Relaxed structures: Im-3m Na(111) on P63/mmc Na3P(10-10)

3 cells of Na(111) on 2 of Na3P(10-10), with [11-2] along [1-210]; the film is strained by −1.6% and −4.4% in the plane and +2.2% along its normal. The learned potential PET-MAD placed the film on the substrate, for up to three pairs of terminations. DFT then relaxed up to 6 Å on each side of the interface, with the rest of the substrate held and the rest of the film rigid, and the same atoms of each slab alone.

The interface (Na102P24), relaxed in r2SCAN+rVV10:
126
Lattice="-9.7981 0 0 -4.8991 -8.7345 0 0 0 50.4" pbc="T T F"
Na -9.796 -2.181 6.509
Na -4.897 -2.181 6.509
Na -12.247 -8.092 7.885
Na -7.348 -8.092 7.885
Na -12.249 -5.021 7.885
Na -7.35 -5.021 7.885
P -7.348 -2.189 7.962
P -2.448 -2.189 7.962
P -9.799 -6.554 9.155
P -4.899 -6.554 9.155
Na -9.804 -3.663 9.325
Na -4.905 -3.663 9.325
Na -9.798 -0.711 9.332
Na -4.899 -0.711 9.332
Na -12.247 -6.56 10.659
Na -7.348 -6.56 10.659
Na -7.351 -2.198 10.758
Na -2.451 -2.198 10.758
Na -9.798 -8.022 12.126
Na -4.899 -8.022 12.126
Na -9.798 -5.08 12.126
Na -4.899 -5.08 12.126
P -9.798 -2.184 12.126
P -4.899 -2.184 12.126
P -12.248 -6.551 13.54
P -7.349 -6.551 13.54
Na -7.349 -3.655 13.54
Na -2.45 -3.655 13.54
Na -7.349 -0.713 13.54
Na -2.45 -0.713 13.54
Na -9.798 -6.551 14.954
Na -4.899 -6.551 14.954
Na -9.798 -2.184 14.954
Na -4.899 -2.184 14.954
Na -12.248 -8.022 16.368
Na -7.349 -8.022 16.368
Na -12.248 -5.08 16.368
Na -7.349 -5.08 16.368
P -7.349 -2.184 16.368
P -2.45 -2.184 16.368
P -9.798 -6.551 17.782
P -4.899 -6.551 17.782
Na -9.798 -3.655 17.782
Na -4.899 -3.655 17.782
Na -9.798 -0.713 17.782
Na -4.899 -0.713 17.782
Na -12.248 -6.551 19.197
Na -7.349 -6.551 19.197
Na -7.349 -2.184 19.197
Na -2.45 -2.184 19.197
Na -9.798 -8.022 20.611
Na -4.899 -8.022 20.611
Na -9.798 -5.08 20.611
Na -4.899 -5.08 20.611
P -9.798 -2.184 20.611
P -4.899 -2.184 20.611
P -12.248 -6.551 22.025
P -7.349 -6.551 22.025
Na -7.349 -3.655 22.025
Na -2.45 -3.655 22.025
Na -7.349 -0.713 22.025
Na -2.45 -0.713 22.025
Na -9.798 -6.551 23.439
Na -4.899 -6.551 23.439
Na -9.798 -2.184 23.439
Na -4.899 -2.184 23.439
Na -12.248 -8.022 24.854
Na -7.349 -8.022 24.854
Na -12.248 -5.08 24.854
Na -7.349 -5.08 24.854
P -7.349 -2.184 24.854
P -2.45 -2.184 24.854
P -9.816 -6.573 26.239
P -4.917 -6.529 26.238
Na -4.88 -3.659 26.193
Na -4.879 -0.709 26.194
Na -9.813 -3.681 26.315
Na -9.812 -0.686 26.318
Na -12.269 -6.612 27.632
Na -7.37 -6.495 27.631
Na -7.319 -2.183 27.669
Na -2.46 -2.184 27.786
Na -9.761 -8.011 28.946
Na -4.861 -5.092 28.942
Na -4.979 -8.042 29.244
Na -9.878 -5.059 29.238
P -9.772 -2.182 29.175
P -4.898 -2.185 29.292
P -12.316 -6.607 30.413
P -7.418 -6.497 30.412
Na -7.271 -3.696 30.352
Na -7.266 -0.674 30.354
Na -2.619 -3.782 30.666
Na -2.614 -0.588 30.665
Na -9.874 -6.919 31.863
Na -4.974 -6.178 31.865
Na -9.764 -2.186 32.022
Na -5.018 -2.187 32.854
Na -12.601 -7.79 33.214
Na -7.704 -5.32 33.217
Na -6.399 -8.543 34.346
Na -11.311 -4.544 34.328
Na -8.335 -2.18 35.07
Na -9.84 -8.13 35.42
Na -4.936 -4.957 35.419
Na -2.946 -2.179 36.565
Na -13.091 -7.839 36.737
Na -8.188 -5.264 36.735
Na -6.465 -7.999 38.01
Na -11.365 -5.091 38.005
Na -6.327 -2.18 37.96
Na -9.709 -7.994 39.104
Na -4.81 -5.082 39.104
Na -9.709 -2.171 39.104
Na -12.991 -7.993 40.386
Na -8.092 -5.082 40.386
Na -3.193 -2.17 40.386
Na -6.473 -7.994 41.668
Na -11.372 -5.082 41.668
Na -6.473 -2.171 41.668
Na -9.755 -7.987 42.667
Na -4.856 -5.075 42.667
Na -9.755 -2.164 42.667
Na -13.053 -7.992 43.979
Na -8.154 -5.08 43.979
Na -3.255 -2.169 43.979

The strained slab of Im-3m Na(111) alone (Na30), relaxed in r2SCAN+rVV10:
30
Lattice="-9.7981 0 0 -4.8991 -8.7345 0 0 0 24" pbc="T T F"
Na -12.914 -7.864 6.561
Na -8.01 -5.149 6.569
Na -2.93 -2.207 6.558
Na -6.349 -2.135 7.761
Na -6.358 -8.016 7.99
Na -11.259 -5.079 8.034
Na -4.789 -5.05 8.832
Na -9.676 -8.021 8.859
Na -9.577 -2.185 8.878
Na -12.929 -7.964 10.178
Na -8.024 -5.115 10.182
Na -3.118 -2.159 10.153
Na -6.414 -2.174 11.427
Na -6.408 -8.006 11.517
Na -11.301 -5.086 11.534
Na -9.697 -8.001 12.567
Na -4.798 -5.09 12.567
Na -9.697 -2.178 12.567
Na -12.979 -8 13.849
Na -8.079 -5.089 13.849
Na -3.18 -2.177 13.849
Na -6.461 -8.001 15.131
Na -11.36 -5.089 15.131
Na -6.461 -2.178 15.131
Na -9.743 -7.994 16.13
Na -4.843 -5.083 16.13
Na -9.743 -2.171 16.13
Na -13.041 -7.999 17.442
Na -8.142 -5.088 17.442
Na -3.243 -2.176 17.442
